Relaxed surfaces of TiHfAl2 (I4/mmm)

Miller indices refer to the conventional cell with roughly a = 4.2 Å, c = 8.2 Å. A slab's termination, or an adsorbate's site, needn't be the most stable one. Unless it was free, the lattice is the bulk crystal's, which may come from another functional.

A (112) slab (20 Al, 10 Hf and 10 Ti atoms), relaxed in r2SCAN:
40
Lattice="7.683 0 0 -1.063 7.6233 0 0 0 24.4952" pbc="T T F"
Al 4.98 3.547 7.449
Al 0.607 7.359 7.449
Hf 4.415 0.666 7.508
Al 7.186 1.644 7.469
Hf 0.042 4.478 7.508
Al 2.812 5.455 7.469
Ti 2.206 2.542 7.611
Ti 5.516 6.353 7.611
Al 2.728 0.921 9.86
Ti 5.449 1.875 9.884
Al 0.511 2.858 9.866
Hf 3.279 3.805 9.873
Al 6.038 4.732 9.86
Ti 1.076 5.687 9.884
Al 3.821 6.67 9.866
Hf 6.589 7.617 9.873
Al 5.978 0.285 12.248
Ti 1.041 1.241 12.248
Al 3.786 2.198 12.247
Hf 6.537 3.147 12.248
Al 1.605 4.096 12.248
Ti 4.351 5.053 12.248
Al -0.587 6.01 12.247
Hf 2.164 6.959 12.248
Ti 4.316 0.607 14.611
Al 7.037 1.562 14.635
Hf 2.113 2.49 14.622
Al 4.88 3.437 14.63
Ti -0.057 4.419 14.611
Al 2.663 5.374 14.635
Hf 5.423 6.301 14.622
Al 0.507 7.248 14.63
Ti 3.186 3.753 16.884
Ti 6.496 7.565 16.884
Al 2.579 0.839 17.026
Hf 5.349 1.817 16.987
Al 0.412 2.747 17.047
Al 5.889 4.651 17.026
Hf 0.976 5.628 16.987
Al 3.721 6.559 17.047

A (100) slab (20 Al, 10 Hf and 10 Ti atoms), relaxed in r2SCAN:
40
Lattice="8.1896 0 0 4.097 8.2625 0 0 0 23.2182" pbc="T T F"
Ti 0 0 7.547
Ti 4.095 0 7.547
Hf 4.096 4.131 7.468
Hf 8.191 4.131 7.468
Al 2.047 2.064 7.555
Al 6.142 2.064 7.555
Al 6.145 6.199 7.555
Al 10.239 6.199 7.555
Al 4.095 2.079 9.503
Al 8.19 2.079 9.503
Al 4.097 6.184 9.503
Al 8.192 6.184 9.503
Hf 2.047 0 9.572
Hf 6.142 0 9.572
Ti 2.049 4.131 9.556
Ti 6.143 4.131 9.556
Ti 0 0 11.609
Ti 4.095 0 11.609
Al 2.05 2.077 11.609
Al 6.145 2.077 11.609
Hf 4.096 4.131 11.609
Hf 8.191 4.131 11.609
Al 6.142 6.185 11.609
Al 10.237 6.185 11.609
Hf 2.047 0 13.646
Hf 6.142 0 13.646
Al 4.095 2.079 13.716
Al 8.19 2.079 13.716
Ti 2.049 4.131 13.662
Ti 6.143 4.131 13.662
Al 4.097 6.184 13.716
Al 8.192 6.184 13.716
Ti 0 0 15.671
Ti 4.095 0 15.671
Al 2.047 2.064 15.663
Al 6.142 2.064 15.663
Al 6.145 6.199 15.663
Al 10.239 6.199 15.663
Hf 4.096 4.131 15.75
Hf 8.191 4.131 15.75

A (001) slab (12 Al, 6 Hf and 6 Ti atoms), relaxed in r2SCAN with the first 8 atoms held:
24
Lattice="4.1091 0 0 0 8.1896 0 0 0 25.3283" pbc="T T F"
Ti 0 0.002 11.631
Hf 2.055 2.05 11.631
Ti 0 4.097 11.631
Hf 2.055 6.144 11.631
Al 2.055 0.002 13.697
Al 0 2.051 13.697
Al 2.055 4.097 13.697
Al 0 6.145 13.697
Hf 0 0.003 7.515
Hf 0 4.098 7.515
Ti 2.055 2.05 7.71
Ti 2.055 6.145 7.71
Al 2.055 0.004 9.576
Al 0 2.047 9.583
Al 2.055 4.099 9.576
Al 0 6.142 9.583
Hf 0 0.003 15.802
Ti 2.055 2.05 15.831
Hf 0 4.098 15.802
Ti 2.055 6.145 15.831
Al 2.055 0.003 17.722
Al 0 2.05 17.724
Al 2.055 4.097 17.722
Al 0 6.145 17.724

A (111) slab (32 Al, 16 Hf and 16 Ti atoms), relaxed in r2SCAN with the first 24 atoms held:
64
Lattice="9.2225 0 0 -3.6382 11.0169 0 0 0 25.2626" pbc="T T F"
Hf 2.729 0.933 10.921
Ti 1.819 3.687 10.921
Hf 0.91 6.442 10.921
Ti 0 9.196 10.921
Al 5.489 0.323 11.605
Al 4.579 3.076 11.606
Al 3.67 5.831 11.605
Al 2.76 8.585 11.606
Hf 7.34 2.466 12.289
Ti 6.43 5.22 12.289
Hf 5.521 7.974 12.289
Ti 4.611 10.728 12.289
Al 0.878 1.855 12.973
Al -0.032 4.609 12.974
Al -0.941 7.364 12.973
Al -1.851 10.117 12.974
Ti 3.638 1.244 13.658
Hf 2.729 3.998 13.658
Ti 1.819 6.753 13.658
Hf 0.91 9.507 13.658
Al 6.399 0.633 14.342
Al 5.489 3.388 14.342
Al 4.579 6.141 14.342
Al 3.67 8.896 14.342
Al 8.365 1.278 7.61
Al 7.47 4.009 7.626
Al 6.546 6.787 7.61
Al 5.651 9.517 7.626
Hf 0.935 3.368 8.233
Hf -0.884 8.877 8.233
Ti 1.779 0.606 8.297
Ti -0.04 6.114 8.297
Al 4.612 0.05 8.825
Al 2.793 5.558 8.825
Al 3.737 2.764 8.868
Al 1.918 8.273 8.868
Ti 6.444 2.156 9.52
Hf 5.534 4.917 9.505
Ti 4.625 7.665 9.52
Hf 3.715 10.426 9.505
Al -0.035 1.557 10.248
Al -0.934 4.279 10.243
Al -1.854 7.066 10.248
Al -2.753 9.788 10.243
Hf 9.133 0.025 14.985
Ti 8.27 2.792 15.025
Hf 7.314 5.534 14.985
Ti 6.451 8.301 15.025
Al 1.777 2.181 15.703
Al 0.869 4.907 15.689
Al -0.042 7.689 15.703
Al -0.95 10.416 15.689
Ti 3.665 4.332 16.322
Ti 1.846 9.841 16.322
Hf 4.511 1.559 16.413
Hf 2.692 7.068 16.413
Al 7.244 0.932 17.105
Al 6.338 3.678 17.084
Al 5.425 6.441 17.105
Al 4.519 9.186 17.084
Ti 0.781 0.319 17.538
Ti -1.038 5.827 17.538
Hf -0.085 3.068 17.68
Hf -1.905 8.577 17.68
